Relaxed structures: PdIn with Cu on 4 of 10 Pd sites

The cell and atoms relaxed within their starting symmetry. The learned potential PET-MAD chose the sites of any additives.

The crystal (Cu4In10Pd6), relaxed in r2SCAN:
{"group": "P-1", "cell": {"a": 7.219, "b": 7.262, "c": 7.293, "alpha": 101.27, "beta": 90.64, "gamma": 113.23}, "sites": [["Cu", "2i", 0.2012, 0.7556, 0.8624], ["Cu", "2i", 0.4006, 0.7397, 0.4383], ["In", "1a", 0, 0, 0], ["In", "1g", 0, 0.5, 0.5], ["In", "2i", 0.1971, 0.495, 0.0978], ["In", "2i", 0.2024, 0.9947, 0.6014], ["In", "2i", 0.3959, 0.5047, 0.7033], ["In", "2i", 0.4066, 0.0074, 0.2089], ["Pd", "2i", 0.0064, 0.7522, 0.2515], ["Pd", "2i", 0.2046, 0.2548, 0.356], ["Pd", "2i", 0.4038, 0.245, 0.9451]]}
